Relaxed structures: P63mc MgTe(10-10) on Pmn21 Cu2ZnSiS4(010)

4 cells of MgTe(10-10) on 3 of Cu2ZnSiS4(010), with [0001] along [100]; the film is strained by +0.4% and −2.1% in the plane and +0.7% along its normal. The learned potential PET-MAD placed the film on the substrate, for up to three pairs of terminations. DFT then relaxed up to 6 Å on each side of the interface, with the rest of the substrate held and the rest of the film rigid, and the same atoms of each slab alone.

The strained slab of P63mc MgTe(10-10) alone (40 Mg and 40 Te atoms), relaxed in r2SCAN+rVV10:
80
Lattice="0 7.283 0 -18.2957 0 0 0 0 30.72" pbc="T T F"
Te -17.476 6.943 6.514
Te -12.902 6.943 6.515
Te -8.33 6.945 6.515
Te -3.756 6.945 6.516
Mg -17.475 2.157 7.401
Mg -12.901 2.157 7.401
Mg -8.327 2.159 7.399
Mg -3.755 2.158 7.4
Mg -15.189 6.334 7.955
Mg -10.614 6.334 7.954
Mg -6.043 6.335 7.955
Mg -1.467 6.336 7.955
Te -15.187 3.493 8.124
Te -10.612 3.494 8.124
Te -6.041 3.495 8.123
Te -1.467 3.497 8.123
Te -15.189 7.14 10.688
Te -10.615 7.14 10.688
Te -6.042 7.141 10.688
Te -1.468 7.141 10.689
Mg -15.191 2.624 10.785
Mg -10.617 2.624 10.785
Mg -6.043 2.625 10.785
Mg -1.469 2.625 10.784
Te -17.477 3.54 12.051
Te -12.903 3.54 12.051
Te -8.329 3.54 12.051
Te -3.755 3.54 12.051
Mg -17.476 6.312 12.051
Mg -12.902 6.312 12.051
Mg -8.329 6.312 12.051
Mg -3.755 6.312 12.051
Mg -17.477 2.671 14.697
Mg -12.903 2.671 14.697
Mg -8.329 2.671 14.697
Mg -3.755 2.671 14.697
Te -17.477 7.181 14.697
Te -12.903 7.181 14.697
Te -8.329 7.181 14.697
Te -3.755 7.181 14.697
Te -15.19 3.54 16.024
Te -10.616 3.54 16.024
Te -6.042 3.54 16.024
Te -1.468 3.54 16.024
Mg -15.19 6.312 16.024
Mg -10.616 6.312 16.024
Mg -6.042 6.312 16.024
Mg -1.468 6.312 16.024
Mg -15.19 2.671 18.67
Mg -10.616 2.671 18.67
Mg -6.042 2.671 18.67
Mg -1.468 2.671 18.67
Te -15.19 7.181 18.67
Te -10.616 7.181 18.67
Te -6.042 7.181 18.67
Te -1.468 7.181 18.67
Mg -17.478 6.269 19.935
Mg -12.904 6.269 19.935
Mg -8.33 6.269 19.935
Mg -3.756 6.269 19.935
Te -17.477 3.502 20.035
Te -12.903 3.502 20.035
Te -8.329 3.502 20.035
Te -3.755 3.502 20.035
Te -17.474 7.136 22.597
Te -12.9 7.136 22.597
Te -8.326 7.136 22.597
Te -3.752 7.136 22.597
Mg -17.477 2.694 22.764
Mg -12.903 2.694 22.764
Mg -8.329 2.694 22.764
Mg -3.755 2.694 22.764
Mg -15.188 5.798 23.32
Mg -10.614 5.798 23.32
Mg -6.04 5.798 23.32
Mg -1.466 5.798 23.32
Te -15.191 3.3 24.206
Te -10.617 3.3 24.206
Te -6.043 3.3 24.206
Te -1.469 3.3 24.206
